Relaxed structures: SrGa6

Films of SrGa6 with (101) faces were cut to different thicknesses. Each has the bulk's composition, and bare surfaces. The in-plane lattice was held at the bulk's, and all atoms relaxed.

The (101) surface of SrGa6 (P4/nbm), 4.8 Å film, relaxed in PBEsol:
14
Lattice="9.8467 0 0 0 6.0381 0 0 0 16.948" pbc="T T F"
Sr 8.271 0.115 6.401
Ga 9.529 3.142 6.751
Ga 5.168 4.953 7.301
Ga 5.487 1.393 7.63
Ga 7.176 3.314 7.563
Ga 1.002 1.379 8.017
Ga 1.004 4.833 8.114
Ga 3.28 4.224 8.834
Ga 3.281 1.64 8.931
Ga 8.643 1.626 9.318
Ga 6.954 5.743 9.385
Ga 8.962 4.104 9.647
Ga 4.602 5.915 10.197
Sr 5.86 2.904 10.547

The (101) surface of SrGa6 (P4/nbm), 4.8 Å film, relaxed in r2SCAN:
14
Lattice="9.8908 0 0 0 6.1408 0 0 0 16.948" pbc="T T F"
Sr 8.304 0.04 6.415
Ga 9.583 3.117 6.8
Ga 7.174 3.246 7.427
Ga 5.286 5.005 7.383
Ga 5.507 1.332 7.634
Ga 1.021 1.297 8.001
Ga 1.001 4.876 8.106
Ga 3.302 4.336 8.842
Ga 3.282 1.773 8.947
Ga 8.686 1.738 9.314
Ga 7.02 5.965 9.521
Ga 8.908 4.206 9.565
Ga 4.611 6.094 10.148
Sr 5.89 3.03 10.533

The (101) surface of SrGa6 (P4/nbm), 7.2 Å film, relaxed in PBEsol:
21
Lattice="9.8467 0 0 0 6.0381 0 0 0 19.3331" pbc="T T F"
Ga 5.988 2.973 6.245
Sr 7.665 5.992 6.966
Ga 4.046 1.513 7.22
Ga 4.046 4.434 7.22
Ga 1.388 1.281 7.371
Ga 1.389 4.665 7.371
Ga 9.176 2.973 7.565
Ga 4.952 5.992 9.15
Ga 9.554 1.359 9.619
Ga 9.554 4.588 9.618
Ga 2.722 1.359 9.714
Sr 6.138 2.973 9.667
Ga 2.722 4.588 9.715
Ga 7.324 5.992 10.183
Ga 3.1 2.973 11.768
Ga 1.041 1.281 11.962
Ga 1.041 4.665 11.962
Ga 8.23 1.513 12.114
Ga 8.23 4.434 12.113
Sr 4.611 5.992 12.367
Ga 6.288 2.973 13.089

The (101) surface of SrGa6 (P4/nbm), 7.2 Å film, relaxed in r2SCAN:
21
Lattice="9.8908 0 0 0 6.1408 0 0 0 19.3331" pbc="T T F"
Ga 5.839 3.024 6.171
Sr 7.596 6.094 6.903
Ga 4.041 1.553 7.279
Ga 4.041 4.495 7.279
Ga 1.413 1.266 7.352
Ga 1.413 4.782 7.352
Ga 9.342 3.024 7.58
Ga 4.959 6.094 9.158
Ga 9.602 1.359 9.585
Ga 9.602 4.689 9.585
Ga 2.729 1.359 9.748
Sr 6.166 3.024 9.667
Ga 2.729 4.689 9.748
Ga 7.372 6.094 10.175
Ga 2.989 3.024 11.753
Ga 1.027 1.266 11.981
Ga 1.027 4.782 11.981
Ga 8.29 1.553 12.054
Ga 8.29 4.495 12.054
Sr 4.736 6.094 12.43
Ga 6.492 3.024 13.162

The (101) surface of SrGa6 (P4/nbm), 9.5 Å film, relaxed in PBEsol:
28
Lattice="9.8467 0 0 0 6.0381 0 0 0 21.7182" pbc="T T F"
Ga 5.793 3.019 6.082
Sr 7.896 0 6.99
Ga 3.837 1.625 7.177
Ga 3.836 4.412 7.178
Ga 1.247 1.325 7.471
Ga 1.247 4.713 7.47
Ga 9.045 3.019 7.597
Ga 4.992 0 8.883
Sr 6.114 3.019 9.491
Ga 2.703 1.315 9.692
Ga 2.702 4.724 9.692
Ga 9.469 1.488 9.759
Ga 9.47 4.551 9.759
Ga 7.247 0 10.145
Ga 3.175 3.019 11.574
Ga 0.953 1.531 11.959
Ga 7.719 1.704 12.027
Ga 7.72 4.333 12.026
Ga 0.952 4.506 11.959
Sr 4.308 0 12.227
Ga 5.43 3.019 12.836
Ga 1.377 0 14.121
Ga 9.175 1.694 14.247
Ga 9.175 4.344 14.248
Ga 6.585 1.394 14.541
Ga 6.586 4.645 14.54
Sr 2.526 3.019 14.728
Ga 4.629 0 15.636

The (101) surface of SrGa6 (P4/nbm), 9.5 Å film, relaxed in r2SCAN:
28
Lattice="9.8908 0 0 0 6.1408 0 0 0 21.7182" pbc="T T F"
Ga 5.519 3.07 5.864
Sr 8.03 0 6.987
Ga 3.813 1.652 7.204
Ga 3.813 4.488 7.205
Ga 1.258 1.313 7.57
Ga 9.178 3.07 7.638
Ga 1.258 4.829 7.57
Ga 5.067 0 8.826
Sr 6.13 3.07 9.401
Ga 2.831 1.295 9.711
Ga 2.831 4.845 9.71
Ga 9.456 1.527 9.817
Ga 9.455 4.614 9.817
Ga 7.267 0 10.175
Ga 3.202 3.07 11.543
Ga 1.013 1.544 11.901
Ga 1.013 4.597 11.901
Ga 7.637 1.776 12.007
Ga 7.637 4.366 12.008
Sr 4.339 0 12.317
Ga 5.401 3.071 12.892
Ga 1.291 0 14.081
Ga 9.21 1.758 14.148
Ga 9.211 4.382 14.148
Ga 6.655 1.419 14.514
Ga 6.656 4.723 14.513
Sr 2.439 3.07 14.731
Ga 4.95 0 15.854

The (101) surface of SrGa6 (P4/nbm), 11.9 Å film, relaxed in PBEsol:
35
Lattice="9.8467 0 0 0 6.0381 0 0 0 24.1033" pbc="T T F"
Ga 3.974 4.439 6.659
Ga 3.942 1.783 6.915
Sr 8.311 5.814 7.217
Ga 1.422 1.175 7.385
Ga 1.394 4.387 7.358
Ga 9.178 2.785 7.609
Ga 5.172 5.857 8.541
Ga 3.249 4.151 9.241
Ga 3.203 1.306 9.396
Sr 6.209 2.806 9.379
Ga 1.22 5.75 9.682
Ga 9.16 1.471 9.99
Ga 9.139 4.096 9.979
Ga 7.125 5.829 10.218
Ga 3.241 2.831 11.407
Ga 1.113 1.356 11.849
Ga 1.061 4.184 11.899
Sr 4.284 5.799 12.052
Ga 7.506 4.184 12.205
Ga 7.455 1.356 12.254
Ga 5.327 2.831 12.697
Ga 1.443 5.829 13.885
Ga 9.254 1.471 14.113
Ga 9.276 4.096 14.125
Ga 7.347 5.75 14.422
Ga 5.364 1.306 14.707
Sr 2.359 2.806 14.724
Ga 5.318 4.151 14.862
Ga 3.395 5.857 15.562
Ga 9.236 2.785 16.494
Ga 7.146 1.175 16.718
Ga 7.174 4.387 16.745
Sr 0.256 5.814 16.887
Ga 4.625 1.783 17.188
Ga 4.594 4.439 17.445

The (101) surface of SrGa6 (P4/nbm), 11.9 Å film, relaxed in r2SCAN:
35
Lattice="9.8908 0 0 0 6.1408 0 0 0 24.1033" pbc="T T F"
Ga 4.032 4.346 6.779
Ga 3.974 1.735 6.951
Sr 8.392 5.93 7.195
Ga 1.445 4.519 7.326
Ga 1.456 1.186 7.352
Ga 9.313 2.855 7.61
Ga 5.159 5.953 8.574
Sr 6.251 2.862 9.32
Ga 3.223 4.225 9.289
Ga 3.193 1.368 9.406
Ga 1.198 5.88 9.642
Ga 9.21 1.537 10.044
Ga 9.2 4.163 10.028
Ga 7.191 5.937 10.194
Ga 3.233 2.875 11.437
Ga 1.161 1.337 11.849
Ga 1.122 4.329 11.89
Sr 4.303 5.903 12.052
Ga 7.484 4.329 12.213
Ga 7.445 1.337 12.254
Ga 5.373 2.875 12.666
Ga 1.415 5.937 13.91
Ga 9.287 1.537 14.059
Ga 9.296 4.163 14.076
Ga 7.408 5.88 14.462
Ga 5.412 1.368 14.697
Sr 2.354 2.862 14.783
Ga 5.382 4.225 14.814
Ga 3.446 5.953 15.529
Ga 9.183 2.855 16.494
Ga 7.15 1.186 16.751
Ga 7.161 4.519 16.777
Sr 0.213 5.93 16.909
Ga 4.631 1.735 17.152
Ga 4.574 4.346 17.324
